Relaxed point defects in Ba2RhNbO6 (Fm-3m)

Each is one defect in a periodic cell, named by the atoms that it adds and removes. Nearby atoms may have rearranged, and its site needn't be the most stable one. Unless it was free, the lattice is the bulk crystal's, which may come from another functional.

K in place of one Ba atom (Ba11KNb6O36Rh6, charge +1), loosely relaxed in r2SCAN:
60
Lattice="8.0982 4.0491 -4.0491 4.0491 -8.0982 -4.0491 -4.0491 -4.0491 -8.0982" pbc="T T T"
Ba 6.07 -6.097 -14.14
O 2.017 -8.057 -12.17
Rh 4.049 -8.115 -12.151
O 8.075 -6.092 -12.158
Nb 4.023 -4.096 -12.154
O 6.03 -4.066 -12.172
Rh 8.068 -4.044 -12.17
O 3.973 -2.119 -12.186
O 0.609 -10.414 -12.062
O 6.089 -8.103 -12.131
O 4.04 -6.089 -12.15
O -0.008 -8.12 -10.173
O 4.057 -8.091 -10.103
Ba 2.052 -6.101 -10.102
Ba 6.069 -6.103 -10.146
O 4.04 -4.062 -10.137
O -0.088 -4.044 -10.067
O 8.055 -4.045 -10.134
Ba 2.018 -2.028 -10.147
Ba 6.042 -2.031 -10.117
O 3.966 -0.09 -10.107
K 2.096 -10.051 -9.936
O 2.028 -8.051 -8.076
Nb 4.026 -8.133 -8.113
O 4.045 -6.106 -8.1
O 8.081 -6.073 -8.132
O -0.142 -5.99 -8.105
O 2.011 -4.097 -8.097
Rh 4.061 -4.065 -8.09
Nb 8.082 -4.054 -8.132
O 10.045 -4.133 -8.138
Nb 0.125 -3.977 -8.078
O 6.068 -4.031 -8.132
O 8.096 -2.065 -8.138
O 0.067 -2.042 -8.118
O 4.041 -2.016 -8.07
Nb 4.06 0.008 -8.131
O 6.062 -0.024 -8.11
O -2.34 -3.367 -8.027
Ba 6.113 -6.02 -6.214
O 4.027 -8.13 -6.088
Ba 2.015 -6.119 -6.095
O -0.016 -4.063 -6.125
O 8.097 -4.056 -6.116
Ba 2.023 -1.977 -6.062
Ba 6.092 -2.009 -6.116
O 8.093 -0.052 -6.077
O 4.057 -0.019 -6.09
Ba 6.043 1.989 -6.132
O 4.052 -4.117 -6.024
O 2.115 -4.204 -4.06
Rh 0.014 -4.08 -4.076
Nb 4.131 -3.922 -4.03
O 0.05 -2.028 -4.025
O 4.011 -2.037 -4.044
O 6.07 -0.053 -4.042
O 1.994 -0.002 -4.045
Rh 4.028 0.009 -4.043
Rh 7.994 3.935 -4.049
Ba 1.981 -2.058 -2.038

K in place of one Ba atom (Ba25KNb13O78Rh13, charge -1), relaxed in r2SCAN:
130
Lattice="12.1473 0 -4.0491 4.0491 -12.1473 0 0 4.0491 -12.1473" pbc="T T T"
O 12.147 -8.097 -14.192
Ba 10.117 -6.083 -14.167
Ba 14.197 -6.074 -14.172
O 12.146 -4.051 -14.151
Ba 10.121 -2.026 -14.172
O 12.146 0.002 -14.193
Ba 10.125 2.029 -14.162
O 8.095 -0.001 -14.147
O 6.087 -8.115 -12.165
O 4.031 -6.059 -12.164
O 8.111 -6.088 -12.164
O 6.056 -4.033 -12.164
Rh 4.049 -8.096 -12.146
Nb 8.07 -8.071 -12.123
O 10.097 -8.096 -12.148
Rh 12.146 -8.096 -12.148
O 14.194 -8.098 -12.149
O 12.146 -6.054 -12.148
Nb 4.073 -4.075 -12.121
Rh 8.093 -4.052 -12.144
Nb 12.146 -4.053 -12.147
O 14.151 -4.05 -12.147
O 10.141 -4.049 -12.147
O 4.047 -2.048 -12.147
O 8.098 -2.004 -12.146
O 12.146 -2.049 -12.148
O 2.003 0.002 -12.147
Rh 4.048 0 -12.146
O 6.092 -0.002 -12.146
Nb 8.095 0 -12.145
O 10.102 -0.002 -12.147
Rh 12.148 0 -12.149
O 4.048 2.048 -12.147
O 8.096 2.006 -12.147
O 12.148 2.045 -12.149
O 4.032 -8.115 -10.109
O 8.111 -8.112 -10.14
O 12.144 -8.097 -10.103
K 6.072 -6.072 -10.123
Ba 10.095 -6.073 -10.124
Ba 14.174 -6.084 -10.128
O 12.147 -4.05 -10.143
O 4.032 -4.033 -10.138
O 8.113 -4.033 -10.106
Ba 6.072 -2.05 -10.122
Ba 2.028 -2.028 -10.133
Ba 10.117 -2.029 -10.113
O 4.048 -0.001 -10.104
O 8.098 0.001 -10.143
O 12.148 -0.001 -10.104
Ba 6.067 2.029 -10.134
Ba 10.134 2.038 -10.136
Ba 2.024 2.051 -10.123
O 12.145 -10.098 -8.1
Nb 4.074 -8.073 -8.126
O 6.057 -8.114 -8.083
Rh 8.093 -8.094 -8.102
O 10.141 -8.097 -8.098
Nb 12.145 -8.095 -8.1
O 14.151 -8.097 -8.099
O 4.032 -6.09 -8.083
O 8.114 -6.056 -8.082
O 12.145 -6.094 -8.098
Rh 4.052 -4.053 -8.102
Nb 8.073 -4.072 -8.122
Rh 12.148 -4.051 -8.098
O 6.09 -4.032 -8.081
O 10.102 -4.049 -8.098
O 4.048 -2.005 -8.099
O 8.097 -2.043 -8.099
O 12.148 -2.005 -8.098
O 2.044 0 -8.1
Nb 4.048 0.001 -8.102
O 6.052 0.001 -8.1
Rh 8.097 0.002 -8.101
O 10.142 0.003 -8.099
Nb 12.147 0.001 -8.097
O 4.048 2.006 -8.1
Ba 6.062 -10.118 -6.079
Ba 10.12 -10.122 -6.074
Ba 14.175 -10.112 -6.069
O 4.048 -8.097 -6.098
O 8.097 -8.099 -6.054
O 12.144 -8.097 -6.094
Ba 6.073 -6.074 -6.1
Ba 10.117 -6.063 -6.078
Ba 14.183 -6.086 -6.061
O 12.149 -4.051 -6.053
O 4.048 -4.049 -6.054
O 8.097 -4.048 -6.093
Ba 2.023 -2.024 -6.075
Ba 6.083 -2.028 -6.078
Ba 10.109 -2.037 -6.087
O 4.048 0.001 -6.098
O 8.097 0.002 -6.054
O 12.144 0 -6.095
O 4.049 -6.054 -4.051
O 2.048 -4.051 -4.05
O 6.052 -4.048 -4.05
O 4.048 -2.044 -4.051
O 12.144 -2.045 -4.051
Rh 4.046 0.002 -4.05
O 10.1 -0.001 -4.051
O 4.048 -10.143 -4.048
O 8.095 -10.101 -4.05
O 12.146 -10.143 -4.049
Rh 4.049 -8.098 -4.05
O 6.092 -8.098 -4.05
Nb 8.092 -8.098 -4.049
O 10.097 -8.098 -4.049
Rh 12.145 -8.099 -4.048
O 14.19 -8.099 -4.048
O 8.095 -6.094 -4.049
O 12.146 -6.054 -4.047
Nb 4.05 -4.05 -4.05
Rh 8.094 -4.049 -4.047
O 10.141 -4.049 -4.047
Nb 12.147 -4.048 -4.049
O 8.096 -2.003 -4.047
O 2.002 0 -4.049
O 6.091 0.003 -4.049
Nb 8.098 0.001 -4.048
Ba 6.072 -10.122 -1.999
O 4.047 -8.099 -2.002
O 8.096 -8.096 -2.044
Ba 6.061 -6.078 -2.021
O 4.048 -4.049 -2.044
Ba 2.033 -2.02 -2.02
Ba 6.06 -2.012 -2.012
O 4.047 0.001 -2.005
